Relaxed structures from a DFT study of an adlayer of Me-amd on Si-terminated NiSi2(111)

They can include metastable forms and reference structures, such as a clean host or a free molecule. Learned potentials proposed many of the starting structures, and made any amorphous part.

A slab (C4H9N2Ni48Si96), relaxed in rev-vdW-DF2 with the first 72 atoms held:
159
Lattice="13.3188 0 0 -6.6594 11.5344 0 0 0 30" pbc="T T F"
Si 2.22 0 6
Si 8.879 0 6
Si -1.11 1.922 6
Si 5.549 1.922 6
Si 2.22 3.845 6
Si 8.879 3.845 6
Si -1.11 5.767 6
Si 5.55 5.767 6
Si -4.44 7.69 6
Si 2.22 7.69 6
Si -1.11 9.612 6
Si 5.55 9.612 6
Ni 4.44 0 6.785
Ni 11.099 0 6.785
Ni 1.11 1.922 6.785
Ni 7.769 1.922 6.785
Ni -2.22 3.845 6.785
Ni 4.44 3.845 6.785
Ni 1.11 5.767 6.785
Ni 7.769 5.767 6.785
Ni -2.22 7.69 6.785
Ni 4.44 7.69 6.785
Ni -5.549 9.612 6.785
Ni 1.11 9.612 6.785
Si 0 0 7.57
Si 6.659 0 7.57
Si 3.33 1.922 7.57
Si 9.989 1.922 7.57
Si 0 3.845 7.57
Si 6.659 3.845 7.57
Si -3.33 5.767 7.57
Si 3.33 5.767 7.57
Si 0 7.69 7.57
Si 6.659 7.69 7.57
Si -3.33 9.612 7.57
Si 3.33 9.612 7.57
Si 4.44 0 9.139
Si 11.099 0 9.139
Si 1.11 1.922 9.139
Si 7.769 1.922 9.139
Si -2.22 3.845 9.139
Si 4.44 3.845 9.139
Si 1.11 5.767 9.139
Si 7.769 5.767 9.139
Si -2.22 7.69 9.139
Si 4.44 7.69 9.139
Si -5.549 9.612 9.139
Si 1.11 9.612 9.139
Ni 0 0 9.924
Ni 6.659 0 9.924
Ni 3.33 1.922 9.924
Ni 9.989 1.922 9.924
Ni 0 3.845 9.924
Ni 6.659 3.845 9.924
Ni -3.33 5.767 9.924
Ni 3.33 5.767 9.924
Ni 0 7.69 9.924
Ni 6.659 7.69 9.924
Ni -3.33 9.612 9.924
Ni 3.33 9.612 9.924
Si 2.22 0 10.709
Si 8.879 0 10.709
Si -1.11 1.922 10.709
Si 5.549 1.922 10.709
Si 2.22 3.845 10.709
Si 8.879 3.845 10.709
Si -1.11 5.767 10.709
Si 5.55 5.767 10.709
Si -4.44 7.69 10.709
Si 2.22 7.69 10.709
Si -1.11 9.612 10.709
Si 5.55 9.612 10.709
Si 3.334 1.93 12.275
Si 9.993 1.92 12.279
Si 0.013 3.855 12.273
Si 6.657 3.855 12.278
Si -3.325 5.789 12.279
Si 3.333 5.78 12.276
Si 0.015 7.713 12.271
Si 6.656 7.711 12.286
Si -3.324 9.621 12.279
Si 3.335 9.623 12.278
Si -6.645 11.533 12.271
Si -0.004 11.533 12.286
Ni -1.09 1.909 13.034
Ni -1.09 5.8 13.03
Ni 2.23 0.007 13.073
Ni 5.547 1.929 13.069
Ni 2.225 3.853 13.069
Ni 8.878 3.854 13.054
Ni 5.547 5.779 13.068
Ni -4.44 7.708 13.064
Ni 2.23 7.7 13.073
Ni -1.116 9.604 13.094
Ni 5.544 9.637 13.093
Ni 2.218 11.532 13.067
Si -2.199 3.853 13.741
Si 7.768 1.92 13.84
Si 7.768 5.779 13.838
Si 4.443 -0.001 13.865
Si 11.087 0.024 13.896
Si 1.113 1.921 13.853
Si 4.438 3.85 13.857
Si 1.113 5.778 13.852
Si -2.231 7.676 13.895
Si 4.442 7.702 13.864
Si -5.551 9.621 13.869
Si 1.107 9.613 13.87
Si -1.071 1.915 15.415
Si 5.552 1.926 15.448
Si 2.22 3.854 15.449
Si 8.879 3.854 15.423
Si -1.071 5.787 15.411
Si 5.552 5.781 15.448
Si 2.23 0 15.457
Si 2.229 7.709 15.457
Si 8.857 7.715 15.461
Si -1.136 9.575 15.483
Si 5.525 9.664 15.481
Si 2.197 11.525 15.463
Ni -2.147 3.852 15.977
Ni 7.778 1.939 16.143
Ni 7.777 5.768 16.141
Ni 11.053 0.08 16.226
Ni 1.129 1.922 16.167
Ni 4.44 3.853 16.167
Ni 1.129 5.784 16.165
Ni -2.266 7.621 16.224
Ni 4.45 7.717 16.174
Ni 1.087 9.597 16.182
Ni 7.749 9.644 16.179
Ni -2.208 11.523 16.175
Si 6.676 0.023 16.906
Si 13.29 0.035 16.921
Si 3.339 1.923 16.892
Si 9.997 2.13 16.93
Si -0.011 3.852 16.884
Si 6.664 3.853 16.905
Si 9.996 5.576 16.933
Si 3.338 5.784 16.891
Si -0.029 7.669 16.918
Si 6.674 7.685 16.905
Si -3.339 9.598 16.929
Si 3.319 9.643 16.931
N 9.881 2.647 18.718
N 9.871 5.049 18.719
H 9.414 0.616 18.935
H -3.941 7.075 18.936
C 9.97 3.849 19.328
C 9.749 1.448 19.571
C -3.597 6.247 19.572
H 10.708 1.148 20.022
H -2.642 6.557 20.025
H 8.994 1.597 20.355
H 8.967 6.088 20.354
C 10.168 3.849 20.825
H 10.73 2.967 21.145
H -2.6 4.738 21.146
H 9.202 3.842 21.356

A slab (C4H9N2Ni48Si96), relaxed in rev-vdW-DF2 with the first 72 atoms held:
159
Lattice="13.3188 0 0 -6.6594 11.5344 0 0 0 30" pbc="T T F"
Si 2.22 0 6
Si 8.879 0 6
Si -1.11 1.922 6
Si 5.549 1.922 6
Si 2.22 3.845 6
Si 8.879 3.845 6
Si -1.11 5.767 6
Si 5.55 5.767 6
Si -4.44 7.69 6
Si 2.22 7.69 6
Si -1.11 9.612 6
Si 5.55 9.612 6
Ni 4.44 0 6.785
Ni 11.099 0 6.785
Ni 1.11 1.922 6.785
Ni 7.769 1.922 6.785
Ni -2.22 3.845 6.785
Ni 4.44 3.845 6.785
Ni 1.11 5.767 6.785
Ni 7.769 5.767 6.785
Ni -2.22 7.69 6.785
Ni 4.44 7.69 6.785
Ni -5.549 9.612 6.785
Ni 1.11 9.612 6.785
Si 0 0 7.57
Si 6.659 0 7.57
Si 3.33 1.922 7.57
Si 9.989 1.922 7.57
Si 0 3.845 7.57
Si 6.659 3.845 7.57
Si -3.33 5.767 7.57
Si 3.33 5.767 7.57
Si 0 7.69 7.57
Si 6.659 7.69 7.57
Si -3.33 9.612 7.57
Si 3.33 9.612 7.57
Si 4.44 0 9.139
Si 11.099 0 9.139
Si 1.11 1.922 9.139
Si 7.769 1.922 9.139
Si -2.22 3.845 9.139
Si 4.44 3.845 9.139
Si 1.11 5.767 9.139
Si 7.769 5.767 9.139
Si -2.22 7.69 9.139
Si 4.44 7.69 9.139
Si -5.549 9.612 9.139
Si 1.11 9.612 9.139
Ni 0 0 9.924
Ni 6.659 0 9.924
Ni 3.33 1.922 9.924
Ni 9.989 1.922 9.924
Ni 0 3.845 9.924
Ni 6.659 3.845 9.924
Ni -3.33 5.767 9.924
Ni 3.33 5.767 9.924
Ni 0 7.69 9.924
Ni 6.659 7.69 9.924
Ni -3.33 9.612 9.924
Ni 3.33 9.612 9.924
Si 2.22 0 10.709
Si 8.879 0 10.709
Si -1.11 1.922 10.709
Si 5.549 1.922 10.709
Si 2.22 3.845 10.709
Si 8.879 3.845 10.709
Si -1.11 5.767 10.709
Si 5.55 5.767 10.709
Si -4.44 7.69 10.709
Si 2.22 7.69 10.709
Si -1.11 9.612 10.709
Si 5.55 9.612 10.709
Si 0.013 0.024 12.271
Si 6.664 0.007 12.275
Si 3.33 1.917 12.286
Si 9.999 1.931 12.276
Si 6.67 3.848 12.278
Si 0.007 3.854 12.278
Si -3.309 5.774 12.286
Si 3.326 5.769 12.279
Si -0.008 7.701 12.271
Si 6.676 7.704 12.279
Si -3.324 9.621 12.279
Si 3.333 9.627 12.273
Ni 2.199 7.7 13.034
Ni 5.568 9.645 13.031
Ni 8.884 0.008 13.069
Ni -1.106 1.936 13.073
Ni 5.557 1.923 13.068
Ni 2.219 3.842 13.067
Ni 8.891 3.848 13.068
Ni -1.085 5.775 13.093
Ni 5.558 5.77 13.054
Ni -4.423 7.697 13.065
Ni -1.109 9.624 13.073
Ni -4.443 11.525 13.095
Si 4.436 7.711 13.743
Si 4.439 3.842 13.839
Si 7.781 5.772 13.838
Si 4.437 0.002 13.865
Si 11.107 0.008 13.852
Si 1.112 1.92 13.87
Si 7.775 1.923 13.857
Si -2.21 3.852 13.864
Si 1.137 5.768 13.896
Si -2.211 7.692 13.869
Si 1.107 9.614 13.853
Si 7.764 9.595 13.895
Si 8.887 0.003 15.449
Si 5.551 1.925 15.448
Si 8.891 3.853 15.448
Si 5.558 5.771 15.422
Si 2.195 7.719 15.415
Si 5.548 9.655 15.411
Si -1.097 1.939 15.457
Si 2.224 3.819 15.463
Si -1.052 5.772 15.482
Si -4.406 7.682 15.461
Si -1.115 9.62 15.457
Si -4.458 11.492 15.483
Ni 4.41 7.756 15.979
Ni 4.45 3.86 16.142
Ni 7.766 5.773 16.14
Ni 4.425 0.003 16.175
Ni 11.105 0.024 16.165
Ni 1.108 1.894 16.182
Ni 7.777 1.926 16.167
Ni -2.2 3.866 16.174
Ni 1.203 5.767 16.227
Ni -2.182 7.687 16.18
Ni 7.733 9.536 16.225
Ni 1.1 9.627 16.167
Si 6.656 0.008 16.891
Si 3.342 1.947 16.906
Si 10 1.937 16.891
Si 0.033 3.85 16.931
Si 6.664 3.852 16.905
Si 9.978 5.776 16.904
Si 3.506 5.876 16.93
Si 6.491 7.598 16.933
Si 0.045 7.681 16.922
Si -3.337 9.595 16.93
Si 3.342 9.605 16.885
Si 6.656 11.498 16.918
N 4.016 6.027 18.719
N 6.103 7.216 18.719
H 2.484 4.611 18.929
H 8.105 7.802 18.929
C 5.017 6.695 19.33
C 3.045 5.307 19.569
C 7.22 7.677 19.57
H 2.313 5.986 20.033
H 7.013 8.652 20.037
H 3.554 4.715 20.342
H 7.467 6.934 20.34
C 4.931 6.847 20.829
H 3.888 6.89 21.159
H 5.429 7.763 21.16
H 5.411 5.998 21.344

A slab (C8H18N4Ni48Si96), relaxed in rev-vdW-DF2 with the first 72 atoms held:
174
Lattice="13.3188 0 0 -6.6594 11.5344 0 0 0 30" pbc="T T F"
Si 2.22 0 6
Si 8.879 0 6
Si -1.11 1.922 6
Si 5.549 1.922 6
Si 2.22 3.845 6
Si 8.879 3.845 6
Si -1.11 5.767 6
Si 5.55 5.767 6
Si -4.44 7.69 6
Si 2.22 7.69 6
Si -1.11 9.612 6
Si 5.55 9.612 6
Ni 4.44 0 6.785
Ni 11.099 0 6.785
Ni 1.11 1.922 6.785
Ni 7.769 1.922 6.785
Ni -2.22 3.845 6.785
Ni 4.44 3.845 6.785
Ni 1.11 5.767 6.785
Ni 7.769 5.767 6.785
Ni -2.22 7.69 6.785
Ni 4.44 7.69 6.785
Ni -5.549 9.612 6.785
Ni 1.11 9.612 6.785
Si 0 0 7.57
Si 6.659 0 7.57
Si 3.33 1.922 7.57
Si 9.989 1.922 7.57
Si 0 3.845 7.57
Si 6.659 3.845 7.57
Si -3.33 5.767 7.57
Si 3.33 5.767 7.57
Si 0 7.69 7.57
Si 6.659 7.69 7.57
Si -3.33 9.612 7.57
Si 3.33 9.612 7.57
Si 4.44 0 9.139
Si 11.099 0 9.139
Si 1.11 1.922 9.139
Si 7.769 1.922 9.139
Si -2.22 3.845 9.139
Si 4.44 3.845 9.139
Si 1.11 5.767 9.139
Si 7.769 5.767 9.139
Si -2.22 7.69 9.139
Si 4.44 7.69 9.139
Si -5.549 9.612 9.139
Si 1.11 9.612 9.139
Ni 0 0 9.924
Ni 6.659 0 9.924
Ni 3.33 1.922 9.924
Ni 9.989 1.922 9.924
Ni 0 3.845 9.924
Ni 6.659 3.845 9.924
Ni -3.33 5.767 9.924
Ni 3.33 5.767 9.924
Ni 0 7.69 9.924
Ni 6.659 7.69 9.924
Ni -3.33 9.612 9.924
Ni 3.33 9.612 9.924
Si 2.22 0 10.709
Si 8.879 0 10.709
Si -1.11 1.922 10.709
Si 5.549 1.922 10.709
Si 2.22 3.845 10.709
Si 8.879 3.845 10.709
Si -1.11 5.767 10.709
Si 5.55 5.767 10.709
Si -4.44 7.69 10.709
Si 2.22 7.69 10.709
Si -1.11 9.612 10.709
Si 5.55 9.612 10.709
Si 3.341 1.93 12.275
Si 9.987 1.922 12.284
Si 0.009 3.869 12.278
Si 6.658 3.857 12.28
Si -3.332 5.8 12.289
Si 3.342 5.792 12.274
Si 0.016 7.714 12.271
Si 6.656 7.713 12.29
Si -3.315 9.611 12.275
Si 3.325 9.611 12.287
Si -6.647 11.524 12.275
Si -0.006 11.531 12.288
Ni -1.094 1.911 13.012
Ni 2.236 3.874 13.035
Ni -1.094 5.814 13.019
Ni -4.417 11.523 13.043
Ni 5.549 1.929 13.072
Ni 8.875 3.857 13.055
Ni 5.554 5.781 13.072
Ni -4.448 7.722 13.091
Ni 2.221 7.684 13.097
Ni -1.11 9.6 13.099
Ni 5.537 9.631 13.089
Ni 2.211 11.529 13.063
Si 1.128 1.925 13.747
Si 7.768 1.92 13.846
Si -2.195 3.864 13.751
Si 11.082 0.019 13.884
Si 4.44 3.857 13.857
Si 1.1 5.761 13.889
Si 7.769 5.784 13.852
Si -2.234 7.678 13.913
Si 4.438 7.699 13.878
Si 1.109 9.606 13.88
Si 7.75 9.639 13.909
Si -2.214 11.526 13.863
Si -1.079 1.915 15.385
Si 2.249 3.858 15.421
Si 8.878 3.855 15.428
Si -1.106 5.79 15.416
Si -4.395 11.516 15.431
Si 5.547 1.926 15.458
Si 5.56 5.79 15.46
Si 2.199 7.661 15.49
Si 8.829 7.757 15.495
Si -1.135 9.56 15.496
Si 5.497 9.647 15.498
Si 2.19 11.519 15.462
Ni 1.181 1.917 15.987
Ni -2.145 3.838 15.987
Ni 7.775 1.938 16.149
Ni 11.053 0.091 16.206
Ni 4.451 3.863 16.17
Ni 1.076 5.707 16.221
Ni 7.787 5.784 16.156
Ni 4.422 7.694 16.189
Ni 1.092 9.574 16.193
Ni 7.698 9.709 16.237
Ni -2.193 11.51 16.175
Ni -2.29 7.631 16.25
Si 6.681 0.015 16.907
Si -0.027 0.214 16.948
Si 3.323 1.917 16.89
Si 9.998 2.133 16.946
Si -0.011 3.662 16.922
Si 6.665 3.859 16.913
Si 3.308 5.757 16.912
Si -0.04 7.643 16.939
Si 6.658 7.706 16.942
Si 3.328 9.658 16.944
Si 10.005 5.55 16.955
Si -3.37 9.619 16.96
N -0.076 0.744 18.749
N 9.819 2.629 18.746
N -0.027 3.139 18.74
N 9.807 5.034 18.751
H 9.457 0.572 18.908
H -3.931 7.08 18.914
H -0.395 5.183 19.002
H 6.032 10.277 19.017
C 0.111 1.941 19.344
C 9.83 3.831 19.363
C 9.626 1.428 19.578
C 0.014 4.345 19.587
C 9.595 6.233 19.585
C 6.498 11.081 19.606
H 1.042 4.625 19.87
H -5.829 10.723 19.925
H 10.516 1.192 20.186
H 8.747 1.525 20.232
H -2.829 6.497 20.172
H 8.73 6.111 20.252
H -0.597 4.223 20.493
H 5.866 11.262 20.488
C 0.506 1.939 20.804
C 9.814 3.827 20.875
H 1.165 2.786 21.023
H 1.039 1.019 21.063
H 8.776 3.8 21.249
H 10.328 2.949 21.278
H 10.29 4.723 21.284
H -0.37 2.018 21.471

A slab (C8H18N4Ni48Si96), relaxed in rev-vdW-DF2 with the first 72 atoms held:
174
Lattice="13.3188 0 0 -6.6594 11.5344 0 0 0 30" pbc="T T F"
Si 2.22 0 6
Si 8.879 0 6
Si -1.11 1.922 6
Si 5.549 1.922 6
Si 2.22 3.845 6
Si 8.879 3.845 6
Si -1.11 5.767 6
Si 5.55 5.767 6
Si -4.44 7.69 6
Si 2.22 7.69 6
Si -1.11 9.612 6
Si 5.55 9.612 6
Ni 4.44 0 6.785
Ni 11.099 0 6.785
Ni 1.11 1.922 6.785
Ni 7.769 1.922 6.785
Ni -2.22 3.845 6.785
Ni 4.44 3.845 6.785
Ni 1.11 5.767 6.785
Ni 7.769 5.767 6.785
Ni -2.22 7.69 6.785
Ni 4.44 7.69 6.785
Ni -5.549 9.612 6.785
Ni 1.11 9.612 6.785
Si 0 0 7.57
Si 6.659 0 7.57
Si 3.33 1.922 7.57
Si 9.989 1.922 7.57
Si 0 3.845 7.57
Si 6.659 3.845 7.57
Si -3.33 5.767 7.57
Si 3.33 5.767 7.57
Si 0 7.69 7.57
Si 6.659 7.69 7.57
Si -3.33 9.612 7.57
Si 3.33 9.612 7.57
Si 4.44 0 9.139
Si 11.099 0 9.139
Si 1.11 1.922 9.139
Si 7.769 1.922 9.139
Si -2.22 3.845 9.139
Si 4.44 3.845 9.139
Si 1.11 5.767 9.139
Si 7.769 5.767 9.139
Si -2.22 7.69 9.139
Si 4.44 7.69 9.139
Si -5.549 9.612 9.139
Si 1.11 9.612 9.139
Ni 0 0 9.924
Ni 6.659 0 9.924
Ni 3.33 1.922 9.924
Ni 9.989 1.922 9.924
Ni 0 3.845 9.924
Ni 6.659 3.845 9.924
Ni -3.33 5.767 9.924
Ni 3.33 5.767 9.924
Ni 0 7.69 9.924
Ni 6.659 7.69 9.924
Ni -3.33 9.612 9.924
Ni 3.33 9.612 9.924
Si 2.22 0 10.709
Si 8.879 0 10.709
Si -1.11 1.922 10.709
Si 5.549 1.922 10.709
Si 2.22 3.845 10.709
Si 8.879 3.845 10.709
Si -1.11 5.767 10.709
Si 5.55 5.767 10.709
Si -4.44 7.69 10.709
Si 2.22 7.69 10.709
Si -1.11 9.612 10.709
Si 5.55 9.612 10.709
Si 3.328 1.918 12.279
Si 9.988 1.918 12.279
Si 0.002 3.856 12.276
Si 6.661 3.856 12.276
Si -3.331 5.794 12.28
Si 3.328 5.794 12.28
Si 0.002 7.726 12.282
Si 6.661 7.726 12.282
Si -3.327 9.624 12.281
Si 3.332 9.624 12.281
Si 0.001 11.523 12.283
Si 6.66 11.523 12.283
Ni -1.103 1.909 13.033
Ni 5.557 1.909 13.032
Ni -1.101 5.803 13.029
Ni 5.558 5.804 13.029
Ni 2.216 3.854 13.053
Ni 8.875 3.854 13.053
Ni -4.438 7.712 13.069
Ni 2.221 7.712 13.069
Ni -1.129 9.622 13.117
Ni 5.53 9.622 13.117
Ni -4.439 11.532 13.071
Ni 2.221 11.532 13.071
Si -2.206 3.854 13.745
Si 4.454 3.854 13.744
Si 1.104 1.915 13.837
Si 7.764 1.915 13.836
Si 1.104 5.787 13.834
Si 7.763 5.787 13.834
Si 4.425 0.017 13.908
Si 11.084 0.017 13.908
Si -2.235 7.686 13.906
Si 4.424 7.686 13.906
Si 1.099 9.617 13.886
Si 7.759 9.617 13.886
Si -1.083 1.912 15.419
Si 5.576 1.912 15.419
Si 2.203 3.855 15.422
Si 8.862 3.855 15.422
Si -1.084 5.793 15.414
Si 5.575 5.793 15.414
Si 2.193 7.726 15.472
Si 8.852 7.726 15.472
Si -1.17 9.62 15.52
Si 5.489 9.62 15.52
Si -4.467 11.518 15.474
Si 2.193 11.518 15.474
Ni -2.162 3.853 15.981
Ni 4.497 3.853 15.98
Ni 1.122 1.93 16.138
Ni 7.781 1.93 16.138
Ni 1.121 5.779 16.135
Ni 7.781 5.779 16.135
Ni 4.391 0.061 16.236
Ni 11.051 0.061 16.236
Ni -2.269 7.642 16.233
Ni 4.39 7.643 16.233
Ni 1.054 9.621 16.198
Ni 7.714 9.621 16.198
Si -0.025 0.052 16.936
Si 6.634 0.052 16.936
Si 3.327 2.122 16.92
Si 9.986 2.122 16.92
Si -0.023 3.853 16.902
Si 6.637 3.853 16.902
Si 3.326 5.585 16.922
Si 9.985 5.585 16.922
Si -0.027 7.654 16.929
Si 6.632 7.654 16.929
Si -3.363 9.621 16.967
Si 3.296 9.621 16.967
N 3.191 2.648 18.712
N 9.846 2.647 18.712
N 3.178 5.051 18.712
N 9.834 5.051 18.712
H 2.727 0.615 18.92
H 9.384 0.614 18.916
H -3.975 7.077 18.915
H 2.682 7.076 18.918
C 3.265 3.85 19.321
C 9.916 3.849 19.322
C 3.046 1.45 19.561
C 9.696 1.449 19.56
C 3.012 6.246 19.561
C 9.665 6.246 19.56
H 3.997 1.153 20.032
H 10.644 1.154 20.039
H -2.712 6.554 20.042
H 3.957 6.557 20.036
H 2.274 1.595 20.331
H 8.918 1.594 20.323
H 2.24 6.088 20.327
H 8.886 6.091 20.32
C 10.074 3.85 20.825
C 3.435 3.85 20.823
H 3.994 2.969 21.153
H 10.628 2.968 21.16
H -2.706 4.741 21.161
H 3.976 4.742 21.155
H 2.459 3.84 21.337
H 9.093 3.841 21.33

A slab (C8H18N4Ni48Si96), relaxed in rev-vdW-DF2 with the first 72 atoms held:
174
Lattice="13.3188 0 0 -6.6594 11.5344 0 0 0 30" pbc="T T F"
Si 2.22 0 6
Si 8.879 0 6
Si -1.11 1.922 6
Si 5.549 1.922 6
Si 2.22 3.845 6
Si 8.879 3.845 6
Si -1.11 5.767 6
Si 5.55 5.767 6
Si -4.44 7.69 6
Si 2.22 7.69 6
Si -1.11 9.612 6
Si 5.55 9.612 6
Ni 4.44 0 6.785
Ni 11.099 0 6.785
Ni 1.11 1.922 6.785
Ni 7.769 1.922 6.785
Ni -2.22 3.845 6.785
Ni 4.44 3.845 6.785
Ni 1.11 5.767 6.785
Ni 7.769 5.767 6.785
Ni -2.22 7.69 6.785
Ni 4.44 7.69 6.785
Ni -5.549 9.612 6.785
Ni 1.11 9.612 6.785
Si 0 0 7.57
Si 6.659 0 7.57
Si 3.33 1.922 7.57
Si 9.989 1.922 7.57
Si 0 3.845 7.57
Si 6.659 3.845 7.57
Si -3.33 5.767 7.57
Si 3.33 5.767 7.57
Si 0 7.69 7.57
Si 6.659 7.69 7.57
Si -3.33 9.612 7.57
Si 3.33 9.612 7.57
Si 4.44 0 9.139
Si 11.099 0 9.139
Si 1.11 1.922 9.139
Si 7.769 1.922 9.139
Si -2.22 3.845 9.139
Si 4.44 3.845 9.139
Si 1.11 5.767 9.139
Si 7.769 5.767 9.139
Si -2.22 7.69 9.139
Si 4.44 7.69 9.139
Si -5.549 9.612 9.139
Si 1.11 9.612 9.139
Ni 0 0 9.924
Ni 6.659 0 9.924
Ni 3.33 1.922 9.924
Ni 9.989 1.922 9.924
Ni 0 3.845 9.924
Ni 6.659 3.845 9.924
Ni -3.33 5.767 9.924
Ni 3.33 5.767 9.924
Ni 0 7.69 9.924
Ni 6.659 7.69 9.924
Ni -3.33 9.612 9.924
Ni 3.33 9.612 9.924
Si 2.22 0 10.709
Si 8.879 0 10.709
Si -1.11 1.922 10.709
Si 5.549 1.922 10.709
Si 2.22 3.845 10.709
Si 8.879 3.845 10.709
Si -1.11 5.767 10.709
Si 5.55 5.767 10.709
Si -4.44 7.69 10.709
Si 2.22 7.69 10.709
Si -1.11 9.612 10.709
Si 5.55 9.612 10.709
Si 0.009 0.004 12.279
Si 6.674 0.024 12.275
Si 3.355 1.929 12.289
Si 9.982 1.913 12.29
Si 0.021 3.855 12.284
Si 6.652 3.858 12.27
Si 3.352 5.775 12.287
Si 9.984 5.773 12.278
Si 0.024 7.718 12.275
Si 6.653 7.7 12.273
Si -3.322 9.629 12.276
Si 3.33 9.607 12.291
Ni 8.85 3.844 13.025
Ni -1.087 5.799 13.008
Ni 8.864 7.698 13.037
Ni -1.093 9.648 13.04
Ni 2.23 0.004 13.071
Ni -1.1 1.923 13.054
Ni 5.577 1.937 13.099
Ni 2.245 3.849 13.061
Ni 5.57 5.782 13.096
Ni 2.225 7.678 13.088
Ni 5.552 9.619 13.072
Ni 2.212 11.518 13.094
Si -2.216 7.711 13.746
Si 1.122 1.927 13.844
Si -2.232 3.865 13.752
Si 4.454 0.013 13.863
Si 11.094 -0.001 13.853
Si 7.797 1.92 13.916
Si 4.456 3.852 13.878
Si 1.112 5.748 13.881
Si 7.79 5.767 13.892
Si 4.441 7.691 13.878
Si 1.105 9.587 13.908
Si 7.767 9.611 13.858
Si -1.103 1.925 15.427
Si 8.868 3.843 15.425
Si -1.107 5.804 15.379
Si -4.455 7.715 15.425
Si -1.104 9.665 15.429
Si 2.234 0.005 15.458
Si 5.621 1.935 15.496
Si 2.263 3.835 15.458
Si 5.598 5.775 15.489
Si 2.227 7.631 15.497
Si 5.541 9.621 15.46
Si 2.199 11.462 15.499
Ni -2.237 3.921 15.986
Ni -2.24 7.76 15.986
Ni 1.109 1.928 16.147
Ni 4.463 0.042 16.174
Ni 11.09 0.018 16.157
Ni 4.495 3.857 16.189
Ni 1.067 5.686 16.201
Ni 7.848 5.776 16.226
Ni 4.457 7.684 16.188
Ni 1.073 9.504 16.237
Ni 7.762 9.622 16.17
Ni 7.866 1.896 16.256
Si -0.003 0.007 16.914
Si 3.324 1.939 16.904
Si -0.174 3.754 16.949
Si 6.733 3.84 16.947
Si 3.307 5.75 16.94
Si -3.154 5.856 16.92
Si -0.16 7.562 16.945
Si 6.69 7.685 16.916
Si -3.31 9.614 16.889
Si 3.329 9.615 16.94
Si 10.182 2.058 16.955
Si 0.027 11.5 16.96
N -0.516 3.338 18.747
N -2.704 6.106 18.739
N -0.592 7.235 18.745
N 10.712 2.149 18.753
H 9.13 0.786 18.919
H 1.458 4.02 18.906
H 9 4.798 19
H 1.427 7.723 19.007
C -1.724 6.809 19.343
C -1.57 2.76 19.364
C 9.767 1.383 19.588
C 0.63 3.75 19.577
C 9.54 5.556 19.587
C 0.501 7.736 19.601
H 8.801 6.322 19.876
H 0.334 8.776 19.928
H 9.099 2.038 20.172
H 0.973 2.932 20.227
H 0.405 4.641 20.188
H 10.294 0.69 20.26
H 9.943 5.075 20.49
H 0.654 7.09 20.478
C -1.908 7.144 20.807
C -1.559 2.751 20.876
H -2.968 7.314 21.029
H -1.357 8.051 21.073
H -1.034 1.856 21.252
H 10.745 2.733 21.285
H -1.041 3.627 21.278
H -1.557 6.332 21.466
